Relaxed structures from a DFT study of these cases:
- a 2-atom Rh cluster on α-cristobalite SiO2(101) with 2.4 OSiMe3 and 2.4 OH per nm²
- a single Rh adatom on α-cristobalite SiO2(101) with 2.4 OSiMe3 and 2.4 OH per nm²
- a 3-atom Rh cluster on α-cristobalite SiO2(101) with 2.4 OSiMe3 and 2.4 OH per nm²
- a 4-atom Rh cluster on α-cristobalite SiO2(101) with 2.4 OSiMe3 and 2.4 OH per nm²
- a 5-atom Rh cluster on α-cristobalite SiO2(101) with 2.4 OSiMe3 and 2.4 OH per nm²
- a 6-atom Rh cluster on α-cristobalite SiO2(101) with 2.4 OSiMe3 and 2.4 OH per nm²

They can include metastable forms and reference structures, such as a clean host or a free molecule. Learned potentials proposed many of the starting structures, and made any amorphous part.

A slab (C12H48O64Rh4Si36, net moment 4 μB), relaxed in rev-vdW-DF2 with the first 40 atoms held:
164
Lattice="12.8567 0 0 -2.0524 12.6918 0 0 0 30.6" pbc="T T F"
H 7.08 2.814 2
H 3.353 5.987 2
H -0.375 9.16 2
H 8.755 12.333 2
H 1.73 0.184 2.474
H 10.859 3.357 2.474
H 7.132 6.53 2.474
H 3.405 9.703 2.474
O 5.86 1.102 3.332
O 2.133 4.275 3.332
O 11.262 7.448 3.332
O 7.535 10.621 3.332
Si 6.589 2.542 3.355
Si 2.862 5.715 3.355
Si -0.866 8.888 3.355
Si 8.264 12.061 3.355
Si 2.254 0.294 3.843
O 9.266 0.518 3.774
Si 11.383 3.467 3.843
O 5.539 3.691 3.774
Si 7.656 6.64 3.843
O 1.812 6.864 3.774
Si 3.929 9.813 3.843
O 10.942 10.037 3.774
O 0 2.816 3.898
O 9.129 5.989 3.898
O 5.402 9.162 3.898
O 1.675 12.335 3.898
Si 5.232 0.017 4.345
O 2.383 1.84 4.29
Si 1.505 3.19 4.345
O 11.512 5.013 4.29
Si 10.634 6.363 4.345
O 7.785 8.186 4.29
Si 6.907 9.536 4.345
O 4.058 11.358 4.29
O 7.806 2.577 4.414
O 4.078 5.75 4.414
O 0.351 8.923 4.414
O 9.48 12.096 4.414
Si 9.107 1.722 4.848
O 10.421 2.672 4.893
Si 5.378 4.889 4.868
O 6.69 5.846 4.891
Si 1.647 8.064 4.855
O 2.965 9.013 4.893
Si 10.782 11.229 4.876
O -0.768 12.194 4.891
O 1.561 3.828 5.844
O 10.703 6.994 5.844
O 5.255 0.617 5.858
O 6.942 10.145 5.872
O 8.87 1.127 6.332
O 1.385 7.455 6.333
O 5.181 4.294 6.368
O 10.598 10.62 6.373
O 0.429 1.909 7.239
O 9.505 5.093 7.208
O 5.742 8.265 7.247
Si 1.073 3.402 7.329
Si 10.183 6.571 7.32
O 2.033 11.44 7.326
Si 4.758 0.227 7.359
Si 6.439 9.73 7.367
O 11.058 0.563 7.744
O 3.56 6.842 7.721
Si 9.564 1.191 7.792
O 3.673 1.333 7.849
O -0.083 4.425 7.849
Si 2.08 7.51 7.797
O 9.061 7.628 7.82
O 7.324 3.74 7.872
Si 5.823 4.362 7.864
O -0.147 10.04 7.943
Si -1.644 10.663 7.888
O 5.33 10.784 7.932
Si 12.55 0.901 8.281
Si 8.847 4.097 8.319
Si 5.025 7.249 8.299
O 6.024 0.296 8.378
O 9.694 2.709 8.37
O 2.289 3.484 8.399
O 5.923 5.897 8.415
O 11.404 6.591 8.396
O 2.236 9.025 8.363
Si 1.369 10.42 8.423
O -1.542 12.21 8.405
O 7.647 9.729 8.46
O 8.652 0.301 8.775
O 1.169 6.628 8.808
Si 3.552 2.574 8.891
O 4.895 3.496 8.868
Si -0.167 5.704 8.853
Si 8.939 8.841 8.909
O 10.265 9.772 8.854
Si 5.239 12.107 8.88
O 12.523 1.627 9.779
H 12.209 2.55 9.839
O 8.968 4.73 9.821
O 4.942 7.896 9.802
H 4.391 8.693 9.898
O 1.506 11.064 9.896
H 8.605 5.621 9.966
O 3.305 2.042 10.39
O -0.313 5.165 10.38
O 8.77 8.155 10.369
H 7.436 2.263 10.484
O 5.112 11.747 10.459
H -0.166 8.251 10.59
H 0.758 11.151 10.572
H 6.453 6.211 10.947
H 7.869 12.379 10.853
H 5.847 1.719 11.053
H 11.023 7.911 11.122
H 6.368 9.805 11.191
C 6.908 1.786 11.323
H 9.788 1.362 11.447
C -0.774 7.818 11.399
H 3.933 4.851 11.546
H 2.184 6.656 11.526
Rh 0.35 0.428 11.614
Si 7.634 0.107 11.694
C 9.507 0.325 11.684
H 0.947 3.405 11.702
Si -0.209 6.077 11.793
Si 7.978 8.002 11.84
C 7.052 6.376 11.852
Rh 9.418 11.536 11.912
Si 3.259 2.496 11.994
H 5.343 3.866 11.963
H 7.723 5.515 11.997
C 6.874 9.47 12.104
H 7.015 2.449 12.196
C 4.288 4.045 12.206
H 3.97 0.158 12.34
H -0.514 8.401 12.322
C 1.556 6.317 12.365
C 1.485 2.841 12.474
H 7.478 10.314 12.503
Rh -0.203 11.605 12.535
H 10.562 5.041 12.639
Rh 11 9.926 12.553
H 9.959 0.078 12.683
H 6.35 6.383 12.702
H 0.902 1.908 12.752
H 2.02 5.43 12.805
H 6.105 9.244 12.86
C 3.896 1.047 13.001
C 11.582 5.174 13.032
H 1.565 7.113 13.127
H 11.993 4.173 13.229
H 4.234 4.414 13.243
H 9.938 7.16 13.205
H 3.997 11.632 13.229
C 9.162 7.927 13.292
C 4.989 12.095 13.321
H 4.893 1.214 13.431
H 1.456 3.42 13.412
H 9.625 8.912 13.596
H 5.687 11.343 13.71
H 3.205 0.81 13.83
H 11.523 5.705 13.994
H 6.973 0.208 14.069
H 8.553 7.666 14.177

A slab (C12H48O64Rh4Si36), relaxed in PBEsol with the first 40 atoms held:
164
Lattice="12.8567 0 0 -2.0524 12.6918 0 0 0 30.6" pbc="T T F"
H 7.08 2.814 2
H 3.353 5.987 2
H -0.375 9.16 2
H 8.755 12.333 2
H 1.73 0.184 2.474
H 10.859 3.357 2.474
H 7.132 6.53 2.474
H 3.405 9.703 2.474
O 5.86 1.102 3.332
O 2.133 4.275 3.332
O 11.262 7.448 3.332
O 7.535 10.621 3.332
Si 6.589 2.542 3.355
Si 2.862 5.715 3.355
Si -0.866 8.888 3.355
Si 8.264 12.061 3.355
Si 2.254 0.294 3.843
O 9.266 0.518 3.774
Si 11.383 3.467 3.843
O 5.539 3.691 3.774
Si 7.656 6.64 3.843
O 1.812 6.864 3.774
Si 3.929 9.813 3.843
O 10.942 10.037 3.774
O 0 2.816 3.898
O 9.129 5.989 3.898
O 5.402 9.162 3.898
O 1.675 12.335 3.898
Si 5.232 0.017 4.345
O 2.383 1.84 4.29
Si 1.505 3.19 4.345
O 11.512 5.013 4.29
Si 10.634 6.363 4.345
O 7.785 8.186 4.29
Si 6.907 9.536 4.345
O 4.058 11.358 4.29
O 7.806 2.577 4.414
O 4.078 5.75 4.414
O 0.351 8.923 4.414
O 9.48 12.096 4.414
Si 9.1 1.722 4.844
Si 1.649 8.065 4.849
O 10.418 2.665 4.886
Si 5.38 4.89 4.861
O 6.688 5.847 4.881
O 2.961 9.016 4.883
Si 10.785 11.234 4.861
O -0.772 12.202 4.883
O 5.268 0.613 5.859
O 1.558 3.786 5.865
O 10.65 6.969 5.859
O 6.958 10.157 5.851
O 8.795 1.149 6.325
O 1.398 7.457 6.325
O 5.199 4.296 6.358
O 10.64 10.613 6.351
O 5.832 8.23 7.214
O 0.455 1.934 7.346
O 9.645 5.04 7.331
Si 6.491 9.704 7.338
Si 4.856 0.222 7.381
Si 1.141 3.405 7.388
Si 10.258 6.543 7.377
O 2.113 11.449 7.364
O 11.048 0.572 7.508
O 3.627 6.85 7.614
Si 9.548 1.145 7.75
O 7.386 3.766 7.789
Si 5.878 4.36 7.834
Si 2.151 7.502 7.758
Si -1.582 10.65 7.85
O 3.777 1.289 7.941
O 0.034 4.447 7.943
O -0.07 10.091 7.888
O 5.374 10.729 7.915
O 9.127 7.535 7.991
Si 12.459 0.895 8.225
Si 5.072 7.232 8.25
O 2.304 9.016 8.314
O -1.564 12.22 8.344
O 6.153 0.274 8.355
O 9.676 2.626 8.419
O 2.397 3.444 8.406
Si 8.877 4.047 8.363
O 5.954 5.882 8.4
O 11.547 6.639 8.351
O 7.73 9.726 8.378
Si 1.446 10.395 8.406
O 8.762 0.191 8.782
O 1.293 6.64 8.818
O 10.321 9.764 8.801
Si 3.66 2.562 8.939
O 5 3.473 8.856
Si -0.063 5.753 8.902
Si 8.983 8.858 8.931
Si 5.323 12.035 8.883
O 4.936 7.872 9.739
O 12.21 1.348 9.784
H 4.523 8.751 9.808
O 8.899 4.606 9.892
H 11.43 1.899 9.983
H 8.585 5.513 10.045
O 1.595 10.881 9.951
O -0.258 5.331 10.448
H 1.003 11.636 10.359
O 5.141 11.574 10.414
O 3.48 2.076 10.463
O 8.766 8.424 10.464
H -0.185 8.393 10.554
Rh -1.82 11.952 10.6
H 7.587 1.951 11.011
H 5.842 1.592 11.077
H 11.031 7.986 11.098
C -0.77 7.975 11.402
H 0.873 3.355 11.528
H 2.287 6.81 11.504
C 6.797 1.462 11.607
H 3.978 4.84 11.621
H 6.256 9.789 11.606
Rh -0.099 10.539 11.6
Si -0.116 6.281 11.83
H 5.886 8.069 11.841
Si 5.172 12.364 11.898
H 7.67 12.511 11.874
Rh 1.893 0.282 12.02
Si 3.175 2.505 12.056
Si 8.298 8.446 12.066
H 5.264 3.784 12.244
H 7.765 6.035 12.177
C 6.508 8.901 12.203
H 0.708 1.759 12.307
C 1.335 2.721 12.301
C 4.198 4.044 12.348
C 1.662 6.46 12.34
H -0.667 8.666 12.29
H 9.448 10.577 12.393
H 9.499 6.31 12.513
H 2.949 11.423 12.515
H 6.739 2.002 12.567
C 6.89 12.324 12.632
H 10.863 4.923 12.742
H 2.074 5.511 12.711
C 8.487 6.701 12.679
H 4.294 10.368 13.013
C 3.963 11.417 12.951
Rh 10.936 11.404 12.952
C 11.778 5.38 13.15
H 1.741 7.205 13.15
C 9.355 9.63 13.084
H 7.124 11.368 13.122
H 4.712 0.874 13.221
C 3.665 1.193 13.303
H 1.157 3.157 13.299
H 6.251 9.098 13.257
H 10.337 9.178 13.319
H 3.074 0.184 13.399
H 9.027 0.427 13.392
H 4.046 4.451 13.361
H -0.468 4.56 13.56
H 8.28 6.643 13.76
H 11.495 6.041 13.984
H 8.811 9.862 14.015
H 3.903 11.811 13.978
H 3.51 1.645 14.299

A slab (C12H48O64Rh4Si36), relaxed in rev-vdW-DF2 with the first 40 atoms held:
164
Lattice="12.8567 0 0 -2.0524 12.6918 0 0 0 30.6" pbc="T T F"
H 7.08 2.814 2
H 3.353 5.987 2
H -0.375 9.16 2
H 8.755 12.333 2
H 1.73 0.184 2.474
H 10.859 3.357 2.474
H 7.132 6.53 2.474
H 3.405 9.703 2.474
O 5.86 1.102 3.332
O 2.133 4.275 3.332
O 11.262 7.448 3.332
O 7.535 10.621 3.332
Si 6.589 2.542 3.355
Si 2.862 5.715 3.355
Si -0.866 8.888 3.355
Si 8.264 12.061 3.355
Si 2.254 0.294 3.843
O 9.266 0.518 3.774
Si 11.383 3.467 3.843
O 5.539 3.691 3.774
Si 7.656 6.64 3.843
O 1.812 6.864 3.774
Si 3.929 9.813 3.843
O 10.942 10.037 3.774
O 0 2.816 3.898
O 9.129 5.989 3.898
O 5.402 9.162 3.898
O 1.675 12.335 3.898
Si 5.232 0.017 4.345
O 2.383 1.84 4.29
Si 1.505 3.19 4.345
O 11.512 5.013 4.29
Si 10.634 6.363 4.345
O 7.785 8.186 4.29
Si 6.907 9.536 4.345
O 4.058 11.358 4.29
O 7.806 2.577 4.414
O 4.078 5.75 4.414
O 0.351 8.923 4.414
O 9.48 12.096 4.414
Si 9.098 1.718 4.851
O 10.418 2.665 4.895
Si 5.379 4.888 4.866
O 6.69 5.846 4.891
Si 1.648 8.063 4.852
O 2.963 9.015 4.892
Si 10.784 11.23 4.869
O -0.77 12.2 4.892
O 5.272 0.641 5.852
O 1.545 3.804 5.867
O 10.656 6.982 5.858
O 6.97 10.16 5.852
O 8.798 1.118 6.326
O 1.398 7.435 6.324
O 5.188 4.275 6.357
O 10.636 10.596 6.36
O 5.869 8.205 7.218
O 0.441 1.917 7.298
O 9.637 5.046 7.32
Si 6.497 9.699 7.338
O 2.112 11.418 7.266
Si 4.838 0.204 7.358
Si 1.121 3.394 7.387
Si 10.254 6.553 7.376
O 11.05 0.516 7.536
O 3.651 6.827 7.604
Si 9.551 1.111 7.756
O 7.393 3.72 7.766
Si 5.885 4.318 7.828
Si 2.169 7.474 7.75
O 3.731 1.238 7.943
O -0.064 10.064 7.904
Si -1.577 10.64 7.859
O 5.352 10.711 7.89
O 0.008 4.414 7.993
O 9.124 7.555 7.985
Si 12.474 0.88 8.22
Si 5.1 7.203 8.249
Si 8.886 4.023 8.341
O 2.324 8.995 8.3
O 6.12 0.25 8.356
O 9.704 2.61 8.391
O 2.383 3.421 8.41
O 5.974 5.842 8.405
O 11.546 6.64 8.356
O 7.729 9.751 8.393
Si 1.474 10.384 8.355
O -1.538 12.211 8.357
O 8.735 0.177 8.788
O 5.002 3.419 8.84
O 1.311 6.605 8.807
O 10.328 9.774 8.838
Si 3.645 2.526 8.933
Si -0.069 5.75 8.923
Si 8.979 8.87 8.948
Si 5.297 12.009 8.875
O 4.96 7.842 9.743
O 12.259 1.39 9.768
H 4.534 8.713 9.832
O 8.899 4.574 9.878
O 1.685 10.936 9.875
H 11.522 1.995 9.972
H 8.544 5.461 10.052
H 1.102 11.675 10.258
O 5.117 11.53 10.404
O 3.478 2.055 10.472
O -0.254 5.407 10.496
O 8.746 8.418 10.473
H -0.135 8.519 10.454
Rh -1.741 11.985 10.706
H 7.691 1.91 10.883
H 5.937 1.622 10.985
H 11.095 8.097 11.014
H 4.063 4.971 11.312
H 2.379 7.004 11.263
C -0.705 8.108 11.307
H 0.998 3.617 11.44
C 6.892 1.48 11.509
H 6.231 9.624 11.674
Rh 0.028 10.629 11.737
Si -0.001 6.452 11.803
H 7.7 12.41 11.761
H 5.389 3.946 11.902
Si 5.202 12.369 11.865
Si 3.257 2.701 12.017
H 5.878 7.912 11.969
Rh 1.981 0.4 12.077
C 4.341 4.233 12.08
Si 8.31 8.325 12.088
H 7.77 5.899 12.168
C 1.811 6.726 12.163
H -0.619 8.796 12.202
H 0.804 2.08 12.306
C 1.428 3.019 12.257
H 9.533 6.149 12.252
C 6.508 8.755 12.285
H 6.869 2.065 12.443
H 2.939 11.585 12.546
H 2.286 5.847 12.614
C 8.563 6.54 12.586
H 9.515 10.44 12.594
C 6.944 12.283 12.554
H 1.898 7.558 12.884
H 11.261 4.959 13.029
H 4.213 10.44 13.022
C 3.958 11.509 12.96
H 4.287 4.729 13.062
H 7.157 11.339 13.072
Rh -1.776 11.544 13.096
H 1.255 3.527 13.218
C 9.374 9.462 13.158
H 9.145 0.408 13.279
H 4.841 1.238 13.323
C -0.84 5.706 13.306
H 6.282 8.981 13.339
C 3.779 1.504 13.371
H 10.352 9.014 13.38
H 3.237 0.497 13.501
H 8.522 6.433 13.682
H 11.524 6.485 13.909
H -0.103 5.209 13.954
H 3.946 11.91 13.985
H 8.845 9.652 14.105
H 3.588 2.015 14.331

A slab (C12H48O64Rh5Si36, net moment 1 μB), relaxed in r2SCAN+rVV10 with the first 40 atoms held:
165
Lattice="12.8567 0 0 -2.0524 12.6918 0 0 0 30.6" pbc="T T F"
H 7.08 2.814 2
H 3.353 5.987 2
H -0.375 9.16 2
H 8.755 12.333 2
H 1.73 0.184 2.474
H 10.859 3.357 2.474
H 7.132 6.53 2.474
H 3.405 9.703 2.474
O 5.86 1.102 3.332
O 2.133 4.275 3.332
O 11.262 7.448 3.332
O 7.535 10.621 3.332
Si 6.589 2.542 3.355
Si 2.862 5.715 3.355
Si -0.866 8.888 3.355
Si 8.264 12.061 3.355
Si 2.254 0.294 3.843
O 9.266 0.518 3.774
Si 11.383 3.467 3.843
O 5.539 3.691 3.774
Si 7.656 6.64 3.843
O 1.812 6.864 3.774
Si 3.929 9.813 3.843
O 10.942 10.037 3.774
O 0 2.816 3.898
O 9.129 5.989 3.898
O 5.402 9.162 3.898
O 1.675 12.335 3.898
Si 5.232 0.017 4.345
O 2.383 1.84 4.29
Si 1.505 3.19 4.345
O 11.512 5.013 4.29
Si 10.634 6.363 4.345
O 7.785 8.186 4.29
Si 6.907 9.536 4.345
O 4.058 11.358 4.29
O 7.806 2.577 4.414
O 4.078 5.75 4.414
O 0.351 8.923 4.414
O 9.48 12.096 4.414
Si 9.103 1.721 4.839
Si 1.647 8.068 4.837
O 10.411 2.671 4.87
Si 5.377 4.892 4.853
O 6.682 5.847 4.867
O 2.957 9.016 4.867
Si 10.777 11.23 4.858
O -0.777 12.192 4.869
O 5.252 0.64 5.837
O 1.516 3.857 5.819
O 10.706 6.993 5.825
O 6.96 10.166 5.841
O 8.88 1.127 6.32
O 1.409 7.476 6.314
O 10.594 10.616 6.35
O 5.193 4.314 6.351
O 0.364 2.018 7.246
Si 4.768 0.292 7.341
Si 1.043 3.486 7.315
O 9.469 5.209 7.284
Si 10.193 6.655 7.312
O 5.784 8.348 7.28
Si 6.473 9.809 7.339
O 2.028 11.522 7.319
O 3.586 6.944 7.702
O 9.139 7.793 7.742
O 11.04 0.605 7.751
Si 9.555 1.237 7.78
O 3.706 1.401 7.834
Si 5.816 4.41 7.842
Si 2.103 7.58 7.765
Si -1.624 10.727 7.837
O 7.313 3.805 7.875
O -0.054 4.531 7.88
O -0.141 10.1 7.897
O 5.391 10.892 7.854
Si 12.536 0.945 8.237
O 6.04 0.348 8.335
O 9.697 2.772 8.271
O 2.303 3.554 8.311
Si 8.833 4.139 8.322
O 11.433 6.696 8.345
Si 5.048 7.313 8.282
O 2.241 9.103 8.285
O -1.518 12.283 8.263
O 5.91 5.948 8.359
O 7.7 9.854 8.395
Si 1.37 10.475 8.369
O 8.637 0.405 8.804
Si 3.538 2.654 8.842
O 4.88 3.563 8.843
Si -0.151 5.831 8.844
O 1.192 6.728 8.783
Si 5.254 12.172 8.836
Si 8.957 8.949 8.859
O 10.301 9.888 8.883
O 12.554 1.575 9.759
O 8.954 4.668 9.849
O 4.978 7.925 9.788
H 12.131 2.43 9.905
H 4.516 8.762 9.909
O 1.464 11.083 9.855
H 8.413 5.416 10.123
O 3.211 2.148 10.323
O 8.726 8.223 10.271
O -0.334 5.394 10.383
H 0.662 11.145 10.448
O 5.059 11.688 10.359
H -0.334 8.433 10.481
H 7.124 2.113 10.726
H 6.539 6.151 10.747
H 10.858 7.894 10.817
H 5.465 1.538 10.885
H 6.51 9.96 11.066
C -1.004 8.017 11.243
Rh 10.961 10.5 11.245
H 9.532 0.284 11.416
C 6.433 1.572 11.381
H 0.801 3.617 11.517
H 2.051 7.017 11.524
Rh 12.676 0.221 11.559
H 3.745 4.93 11.608
C 7.033 6.38 11.692
Si 7.94 8.015 11.724
Si -0.313 6.355 11.754
Si 5.067 12.584 11.767
Si 3.032 2.589 11.907
H 5.14 3.916 11.928
Rh 8.689 11.424 11.938
H 7.679 5.545 11.98
C 6.797 9.447 11.984
H -1.032 8.707 12.114
H 3.866 0.303 12.213
C 4.101 4.087 12.206
C 8.868 0.231 12.316
H 6.337 2.153 12.3
C 1.266 3.013 12.296
C 1.424 6.654 12.343
H 6.237 6.42 12.441
Rh -0.057 11.951 12.367
H 0.674 2.096 12.457
H 5.876 9.136 12.483
H 10.541 5.192 12.606
H 3.168 11.229 12.589
H 7.269 10.159 12.704
H 8.966 1.219 12.771
H 1.896 5.77 12.767
C 3.517 1.087 12.913
C 11.537 5.412 12.998
C 4.106 11.596 13.014
H 9.782 7.119 13.142
H 1.41 7.432 13.113
H 7.225 12.214 13.081
H 1.227 3.575 13.233
H 12.02 4.455 13.203
C 9.089 7.954 13.175
H 4.072 4.395 13.255
H 9.65 8.89 13.278
H 4.687 10.732 13.338
H 2.654 0.724 13.536
Rh 10.671 11.429 13.489
H 4.339 1.224 13.619
H 11.431 5.943 13.946
H 3.869 12.182 13.904
H 8.469 7.831 14.071

A slab (C12H48O64Rh5Si36, net moment 1 μB), relaxed in r2SCAN+rVV10 with the first 40 atoms held:
165
Lattice="12.8567 0 0 -2.0524 12.6918 0 0 0 30.6" pbc="T T F"
H 7.08 2.814 2
H 3.353 5.987 2
H -0.375 9.16 2
H 8.755 12.333 2
H 1.73 0.184 2.474
H 10.859 3.357 2.474
H 7.132 6.53 2.474
H 3.405 9.703 2.474
O 5.86 1.102 3.332
O 2.133 4.275 3.332
O 11.262 7.448 3.332
O 7.535 10.621 3.332
Si 6.589 2.542 3.355
Si 2.862 5.715 3.355
Si -0.866 8.888 3.355
Si 8.264 12.061 3.355
Si 2.254 0.294 3.843
O 9.266 0.518 3.774
Si 11.383 3.467 3.843
O 5.539 3.691 3.774
Si 7.656 6.64 3.843
O 1.812 6.864 3.774
Si 3.929 9.813 3.843
O 10.942 10.037 3.774
O 0 2.816 3.898
O 9.129 5.989 3.898
O 5.402 9.162 3.898
O 1.675 12.335 3.898
Si 5.232 0.017 4.345
O 2.383 1.84 4.29
Si 1.505 3.19 4.345
O 11.512 5.013 4.29
Si 10.634 6.363 4.345
O 7.785 8.186 4.29
Si 6.907 9.536 4.345
O 4.058 11.358 4.29
O 7.806 2.577 4.414
O 4.078 5.75 4.414
O 0.351 8.923 4.414
O 9.48 12.096 4.414
Si 9.101 1.721 4.835
Si 1.648 8.068 4.833
O 10.409 2.67 4.868
Si 5.377 4.891 4.852
O 6.68 5.847 4.866
O 2.957 9.014 4.866
Si 10.778 11.23 4.857
O -0.777 12.191 4.866
O 5.273 0.63 5.839
O 1.533 3.866 5.822
O 10.669 7.004 5.824
O 6.954 10.16 5.841
O 8.866 1.116 6.309
O 5.201 4.298 6.344
O 1.41 7.466 6.304
O 10.613 10.613 6.35
O 0.389 1.984 7.146
Si 4.815 0.227 7.337
Si 1.08 3.44 7.313
O 9.524 5.19 7.308
Si 10.237 6.642 7.334
O 5.891 8.288 7.308
Si 6.517 9.777 7.348
O 2.111 11.442 7.277
O 3.649 6.934 7.596
O 11.062 0.572 7.663
Si 2.156 7.533 7.73
Si 9.577 1.199 7.751
O 7.351 3.777 7.829
Si 5.839 4.349 7.831
Si -1.585 10.735 7.829
O 3.72 1.288 7.854
O 9.201 7.754 7.87
O -0.101 10.107 7.873
O 5.412 10.822 7.892
O -0.012 4.451 7.954
Si 12.548 0.941 8.159
O 9.731 2.732 8.248
O -1.485 12.296 8.24
O 6.087 0.296 8.331
O 2.34 3.445 8.314
Si 8.864 4.099 8.307
O 11.539 6.681 8.282
Si 5.086 7.258 8.262
O 2.263 9.044 8.285
Si 1.421 10.432 8.344
O 5.911 5.874 8.385
O 7.774 9.873 8.358
O 1.299 6.632 8.749
O 8.688 0.348 8.782
O 4.924 3.452 8.81
Si -0.085 5.804 8.847
Si 5.3 12.126 8.848
Si 3.576 2.549 8.851
Si 9.001 8.98 8.908
O 10.35 9.914 8.899
O 12.517 1.672 9.636
H 11.967 2.461 9.721
O 8.968 4.59 9.845
O 4.936 7.852 9.765
O 1.54 11.046 9.825
H 4.532 8.721 9.859
H 8.399 5.303 10.149
O 3.284 2.038 10.345
H -0.282 8.547 10.335
O -0.313 5.49 10.408
O 8.707 8.384 10.364
H 0.733 11.187 10.403
O 5.121 11.668 10.377
H 7.452 2.016 10.817
H 10.93 8.068 10.813
H 5.723 1.667 10.899
H 6.737 6.07 10.961
C -0.902 8.182 11.161
Rh 11.101 10.725 11.198
H 0.79 3.616 11.338
H 3.773 4.912 11.292
C 6.666 1.573 11.437
H 2.135 7.162 11.394
H 6.477 10.027 11.374
Rh 12.754 0.468 11.478
Si -0.225 6.526 11.719
H 5.133 3.916 11.792
C 7.333 6.32 11.844
Si 7.963 8.078 11.823
Si 5.043 12.495 11.819
H 9.535 0.224 11.888
Si 3.014 2.617 11.878
H 5.571 8.634 11.947
C 4.088 4.147 12.008
H 8.111 5.57 12.005
H -0.861 8.914 11.998
Rh 8.87 11.564 12.037
C 6.498 9.194 12.077
Rh 0.116 12.337 12.118
C 1.25 3.12 12.193
C 1.537 6.81 12.238
H 6.604 2.17 12.35
H 2.817 11.564 12.325
H 0.631 2.263 12.512
H 2.019 5.922 12.645
H 10.597 5.548 12.715
H 6.648 6.233 12.693
C 6.718 12.576 12.652
C 3.791 11.565 12.83
H 4.108 10.525 12.928
H 1.239 3.826 13.029
H 4.039 4.592 13.005
C 11.626 5.699 13.045
H 1.56 7.59 13.005
H 10.05 7.709 13.141
H 6.509 9.593 13.093
H 4.632 1.212 13.154
C 3.568 1.428 13.208
C 9.143 8.3 13.236
H 7.028 11.654 13.174
H 12.044 4.714 13.262
H 9.439 9.355 13.336
H 8.778 0.677 13.404
Rh -1.892 11.697 13.407
H 3.046 0.45 13.5
H 3.658 11.971 13.835
H 11.61 6.272 13.974
H 3.397 1.988 14.138
H 8.635 7.995 14.157
